Relaxed surfaces of PdZn23O24 (C2/m)

Miller indices refer to the conventional cell with roughly a = 12.2 Å, b = 8.5 Å, c = 9.2 Å, beta = 87.9°. A slab's termination, or an adsorbate's site, needn't be the most stable one. Unless it was free, the lattice is the bulk crystal's, which may come from another functional.

A (010) slab (72 O, 3 Pd and 69 Zn atoms), relaxed in r2SCAN with the first 48 atoms held:
144
Lattice="9.1385 0 0 0.411 12.1925 0 0 0 24.935" pbc="T T F"
Pd 0 0 11.379
Zn 3.035 0.076 11.379
O 4.692 1.495 11.379
O 7.702 1.477 11.379
O 1.823 1.81 11.379
Zn 0.144 3.048 11.379
Zn 6.201 3.031 11.379
Zn 3.251 3.142 11.379
O 7.774 4.513 11.379
O 4.696 4.588 11.379
O 1.653 4.697 11.379
Zn 6.313 6.043 11.379
Zn 0.206 6.096 11.379
Zn 3.237 6.15 11.379
O 7.896 7.495 11.379
O 4.854 7.604 11.379
O 1.776 7.68 11.379
Zn 6.298 9.05 11.379
Zn 9.405 9.144 11.379
Zn 3.349 9.161 11.379
O 7.726 10.382 11.379
O 1.848 10.716 11.379
O 4.858 10.697 11.379
Zn 6.514 12.117 11.379
O 6.169 2.974 13.44
O 3.38 9.218 13.44
O 0 0 13.456
O 3.04 0.061 13.499
Zn 4.621 1.513 13.472
Zn 7.65 1.508 13.512
Zn 1.597 1.578 13.465
O 0.103 3.048 13.498
Zn 7.747 4.518 13.531
Zn 1.694 4.588 13.484
Zn 4.723 4.584 13.524
O 6.304 6.036 13.497
O 0.206 6.096 13.54
O 3.245 6.157 13.497
Zn 4.826 7.609 13.524
Zn 7.855 7.605 13.484
Zn 1.802 7.674 13.531
O 0.308 9.144 13.498
Zn 7.953 10.615 13.465
Zn 1.9 10.684 13.512
Zn 4.929 10.68 13.472
O 6.51 12.132 13.499
O 3.175 3.122 13.556
O 6.375 9.07 13.556
Pd 9.264 6.122 6.826
O 2.119 1.658 7.017
O 5.18 1.686 7.02
O 4.506 4.676 7.042
O 5.036 7.689 7.049
O 8.068 7.784 7.045
O 7.566 10.737 7.046
O 8.195 1.665 7.051
Zn 0.557 2.884 7.071
Zn 3.606 2.911 7.062
Zn 6.655 2.956 7.08
O 1.458 4.602 7.054
O 7.581 4.748 7.064
Zn 3.036 5.946 7.118
Zn 6.075 6.002 7.097
O 1.923 7.595 7.057
Zn 0.397 9.072 7.142
Zn 6.487 9.052 7.116
O 1.468 10.725 7.063
O 4.516 10.703 7.065
Zn 3.066 12.011 7.129
Zn 6.099 12.023 7.124
Zn 9.13 12.005 7.107
Zn 3.472 8.975 7.154
Zn 7.901 1.625 9.231
O 6.428 3.041 9.247
O 3.407 3.055 9.2
Zn 1.632 4.646 9.233
Zn 4.728 4.618 9.216
Zn 7.82 4.654 9.198
O 3.194 6.103 9.242
O 6.225 6.065 9.246
Zn 4.837 7.613 9.233
Zn 7.892 7.597 9.219
O 3.33 9.12 9.234
O 6.372 9.078 9.198
O 6.291 12.097 9.25
Zn 4.869 1.617 9.251
Zn 1.852 1.67 9.283
O 0.315 3.028 9.256
Zn 1.737 7.598 9.262
O 9.445 9.137 9.251
Zn 7.808 10.625 9.297
Zn 1.755 10.672 9.253
Zn 4.784 10.678 9.265
O 3.227 12.126 9.259
O 9.303 12.082 9.29
O 9.298 6.102 9.375
Zn 3.064 0.116 15.632
O 7.604 1.266 15.618
O 4.605 1.487 15.606
O 1.566 1.714 15.601
Zn 6.13 2.813 15.637
Zn 3.178 3.138 15.636
Zn 0.132 3.173 15.62
O 7.511 4.189 15.634
O 4.645 4.581 15.629
O 1.703 4.732 15.604
Zn 6.285 5.91 15.63
Pd 9.34 6.113 15.62
Zn 3.262 6.249 15.637
O 7.771 7.401 15.63
O 4.875 7.566 15.625
O 2.025 8.018 15.616
Zn 6.415 9.005 15.64
Zn 0.436 9.267 15.622
Zn 3.473 9.309 15.621
O 7.922 10.442 15.623
O 4.911 10.664 15.614
O 1.881 10.914 15.61
Zn 6.53 12.012 15.629
Zn 0.093 0.146 15.655
Zn 7.796 1.541 17.722
O 9.146 3.008 17.744
Zn 7.877 4.563 17.666
O 9.254 6.033 17.719
Zn 8.042 7.67 17.699
Zn 2.011 8.163 17.736
O 9.398 9.103 17.749
Zn 8.151 10.694 17.693
O 2.942 0.511 17.814
Zn 4.767 1.112 17.799
Zn 1.719 2.021 17.758
O 3.039 3.534 17.813
Zn 4.876 4.169 17.755
Zn 1.867 5.077 17.766
O 6.195 5.593 17.84
O 3.158 6.595 17.826
Zn 5.004 7.219 17.755
O 6.317 8.661 17.819
Zn 5.105 10.282 17.821
Zn 2.055 11.176 17.81
O 6.424 11.699 17.815
O 9.482 12.167 17.797
O 6.073 2.526 17.863
O 3.283 9.694 17.921

A (101) slab (72 O, 3 Pd and 69 Zn atoms), relaxed in r2SCAN:
144
Lattice="8.4773 0 0 0 14.9942 0 0 0 25.4946" pbc="T T F"
O 6.398 1.526 6.955
Zn 8.23 1.485 7.228
O 0.381 14.689 7.43
Zn 6.051 14.705 7.432
Zn 2.238 14.504 7.6
O 4.106 14.463 7.572
O 6.45 12.809 7.848
O 2.056 12.456 7.911
Zn 4.219 12.52 7.9
Zn 8.474 12.672 7.885
O 4.36 10.565 8.011
Zn 2.069 10.511 8.199
Zn 6.371 10.571 8.184
O 8.379 10.589 8.188
O 2.034 8.507 8.346
Zn 4.293 8.491 8.321
O 6.416 8.428 8.379
Zn 8.443 8.512 8.483
Zn 6.021 2.345 8.678
O 4.257 6.39 8.677
Pd 0.05 4.35 8.787
Zn 6.349 6.424 8.78
O 8.446 6.411 8.826
Zn 2.124 6.513 8.8
O 0.31 2.309 8.881
O 6.413 4.317 8.999
O 2.088 4.499 9.066
Zn 4.179 4.457 9.121
Zn 2.192 2.319 9.442
O 4.164 2.452 9.369
Zn 0.017 0.186 9.624
Zn 4.242 0.154 9.618
O 6.348 0.303 9.594
O 2.173 0.197 9.652
Zn 6.341 13.073 9.931
Zn 2.142 12.989 10.001
O 4.233 12.966 10
O 0.023 13.086 9.996
O 4.237 8.775 10.252
O 2.132 10.871 10.311
Zn 4.253 10.865 10.293
O 6.342 10.906 10.287
Zn 8.456 10.906 10.286
Zn 2.148 8.83 10.595
Zn 6.327 8.815 10.567
O 8.462 8.807 10.62
O 6.349 6.717 10.939
Zn 8.464 6.712 10.926
O 2.126 6.788 10.935
Zn 4.251 6.792 10.899
Zn 6.418 4.606 11.136
Zn 2.074 4.694 11.237
O 4.243 4.704 11.243
O 2.09 2.626 11.53
Zn 4.309 2.609 11.515
O 0.002 4.699 11.521
Zn 8.451 2.655 11.624
O 0.035 0.599 11.652
Zn 6.361 0.556 11.711
O 6.392 2.657 11.671
Zn 2.138 0.495 11.793
O 4.226 0.532 11.755
O 6.32 13.375 11.982
Zn 8.449 13.385 12.02
O 2.179 13.365 12.076
Zn 4.267 13.415 12.111
O 8.475 11.219 12.385
Zn 2.104 11.3 12.427
Zn 6.37 11.334 12.415
O 4.243 11.241 12.454
O 2.158 9.193 12.747
Pd 4.244 9.193 12.747
O 6.317 9.193 12.747
Zn 8.461 9.193 12.747
O 4.243 7.146 13.04
Zn 2.104 7.087 13.068
Zn 6.37 7.053 13.08
O 8.475 7.168 13.11
O 2.179 5.022 13.419
Zn 4.267 4.972 13.384
O 6.32 5.012 13.513
Zn 8.449 5.002 13.475
Zn 2.138 2.898 13.701
O 4.226 2.861 13.739
O 6.392 0.736 13.823
O 0.035 2.794 13.842
Zn 6.361 2.837 13.783
Zn 8.451 0.738 13.87
O 2.09 0.767 13.964
Zn 4.309 0.783 13.98
O 0.002 13.688 13.974
Zn 2.074 13.693 14.258
O 4.243 13.683 14.251
Zn 6.418 13.781 14.359
O 2.126 11.599 14.559
Zn 4.251 11.595 14.596
O 6.349 11.67 14.556
Zn 8.464 11.674 14.569
Zn 2.148 9.556 14.9
Zn 6.327 9.572 14.928
O 8.462 9.58 14.875
O 2.132 7.516 15.184
Zn 4.253 7.522 15.202
O 6.342 7.481 15.208
Zn 8.456 7.481 15.208
O 4.237 9.612 15.243
O 0.023 5.301 15.498
Zn 2.142 5.397 15.494
O 4.233 5.421 15.494
Zn 6.341 5.314 15.564
O 2.173 3.196 15.843
O 6.348 3.09 15.901
Zn 0.017 3.207 15.871
Zn 4.242 3.238 15.877
O 4.164 0.94 16.125
Zn 2.192 1.074 16.053
O 2.088 13.888 16.428
Zn 4.179 13.93 16.374
O 6.413 14.069 16.496
O 0.31 1.084 16.614
Zn 2.124 11.874 16.695
Zn 6.349 11.963 16.715
O 8.446 11.976 16.669
Pd 0.05 14.036 16.708
Zn 6.021 1.048 16.816
O 4.257 11.997 16.818
Zn 8.443 9.875 17.012
O 2.034 9.88 17.148
O 6.416 9.959 17.115
Zn 4.293 9.896 17.174
Zn 6.371 7.816 17.311
O 8.379 7.797 17.306
Zn 2.069 7.876 17.295
O 4.36 7.822 17.484
O 6.45 5.578 17.646
Zn 8.474 5.715 17.61
O 2.056 5.931 17.584
Zn 4.219 5.867 17.594
Zn 2.238 3.883 17.894
O 4.106 3.924 17.923
O 0.381 3.698 18.064
Zn 6.051 3.682 18.063
Zn 8.23 1.908 18.266
O 6.398 1.867 18.54

A (20-1) slab (72 O, 3 Pd and 69 Zn atoms), relaxed in r2SCAN with the first 60 atoms held:
144
Lattice="8.4773 0 0 4.2387 11.1568 0 0 0 29.2602" pbc="T T F"
O 8.477 4.599 11.6
O 4.239 4.547 11.658
Zn 2.105 4.573 11.714
Zn 6.372 4.573 11.714
O 2.119 2.399 12.133
Zn 4.239 2.364 12.111
O 6.358 2.399 12.133
Zn 8.477 2.434 12.156
Zn 2.133 0.225 12.553
Zn 6.344 0.225 12.553
O 8.477 0.251 12.608
O 4.239 0.199 12.667
Zn 4.239 9.221 13.035
O 6.359 9.225 13.02
Zn 8.477 9.236 13.019
O 10.595 9.225 13.02
O 4.239 7.058 13.319
Zn 6.332 7.108 13.372
O 8.477 7.087 13.353
Zn 10.622 7.108 13.372
O 2.178 5.012 13.75
Zn 4.239 4.955 13.781
O 6.3 5.012 13.75
Zn 8.477 5.087 13.775
O 8.477 3.163 14.11
Zn 2.087 2.847 14.181
O 4.239 2.828 14.162
Zn 6.391 2.847 14.181
O 2.078 0.647 14.63
Zn 4.239 0.647 14.63
O 6.4 0.647 14.63
Pd 8.477 0.647 14.63
O 4.239 9.288 15.15
Zn 6.325 9.604 15.079
O 8.477 9.624 15.098
Zn 10.629 9.604 15.079
Zn 4.239 7.364 15.485
O 6.416 7.439 15.51
O 10.538 7.439 15.51
Zn 8.477 7.497 15.48
Zn 2.094 5.344 15.888
Zn 6.384 5.344 15.888
O 4.239 5.364 15.907
O 8.477 5.394 15.942
O 2.121 3.226 16.24
Zn 4.239 3.215 16.242
O 6.357 3.226 16.24
Zn 8.477 3.231 16.225
O 4.239 1.095 16.593
O 8.477 1.044 16.652
Zn 2.133 1.07 16.707
Zn 6.344 1.07 16.707
Zn 4.239 10.017 17.104
O 6.358 10.053 17.127
Zn 8.477 10.088 17.149
O 10.597 10.053 17.127
Zn 6.344 7.878 17.547
Zn 10.611 7.878 17.547
O 8.477 7.904 17.602
O 4.239 7.853 17.66
O 2.136 5.317 6.939
Zn 3.96 5.471 7.284
Zn 1.851 3.537 7.609
O 4.506 3.595 7.609
Zn 6.436 3.392 7.737
O 8.34 3.4 7.748
O 2.158 1.557 7.986
O 4.918 6.861 7.963
O 6.327 1.402 8.088
Zn 8.453 1.43 8.136
Zn 4.239 1.527 8.126
Zn 10.063 6.591 8.198
O 4.224 10.565 8.349
Zn 10.576 10.542 8.413
O 8.507 10.643 8.362
Zn 6.419 10.685 8.447
O 10.463 8.457 8.637
Zn 4.407 8.586 8.613
Zn 8.443 8.65 8.84
O 6.507 8.736 8.869
Zn 6.405 6.455 9.116
O 8.392 6.359 9.174
Pd 4.251 4.221 9.616
O 6.294 4.323 9.617
Zn 8.494 4.266 9.584
O 2.178 3.973 9.665
Zn 6.357 1.821 10.145
Zn 2.126 1.965 10.115
O 4.284 1.695 10.195
O 8.432 1.874 10.169
O 10.65 10.849 10.543
Zn 4.242 10.921 10.496
Zn 8.487 10.894 10.534
O 6.31 11.005 10.554
Zn 10.636 8.726 10.828
O 4.231 8.773 10.781
Zn 6.344 8.829 10.907
O 8.51 8.856 10.953
O 6.278 6.734 11.205
Zn 8.555 6.714 11.219
Zn 4.204 6.7 11.296
O 10.646 6.71 11.318
O 6.407 5.741 17.942
Zn 4.317 5.738 18.041
Zn 8.443 5.751 17.964
O 10.516 5.718 18.055
O 4.272 3.596 18.307
Zn 2.105 3.622 18.353
Zn 6.398 3.725 18.432
O 8.47 3.678 18.479
O 2.071 1.447 18.706
Zn 4.249 1.557 18.726
O 6.412 1.602 18.718
Zn 8.481 1.531 18.765
Zn 6.365 10.487 19.145
O 4.193 10.577 19.091
Zn 10.595 10.63 19.115
O 8.523 10.756 19.065
O 10.533 8.128 19.643
Pd 8.49 8.231 19.644
O 6.417 8.479 19.596
Zn 4.255 8.186 19.676
Zn 10.644 5.996 20.145
O 4.153 6.093 20.086
O 2.268 3.716 20.391
Zn 4.204 3.801 20.42
Zn 8.646 3.866 20.647
O 6.224 3.995 20.623
Zn 2.18 1.766 20.813
Zn 6.337 1.909 20.847
O 4.268 1.809 20.898
O 8.463 1.886 20.912
Zn 5.825 5.861 21.062
Zn 8.478 10.924 21.135
Zn 4.214 11.021 21.124
O 10.566 11.05 21.172
O 9.157 5.59 21.297
O 6.397 10.895 21.274
O 4.102 9.052 21.512
Zn 10.674 9.059 21.523
Zn 6.09 8.914 21.651
O 8.744 8.856 21.651
Zn 8.199 6.98 21.976
O 6.375 7.134 22.321
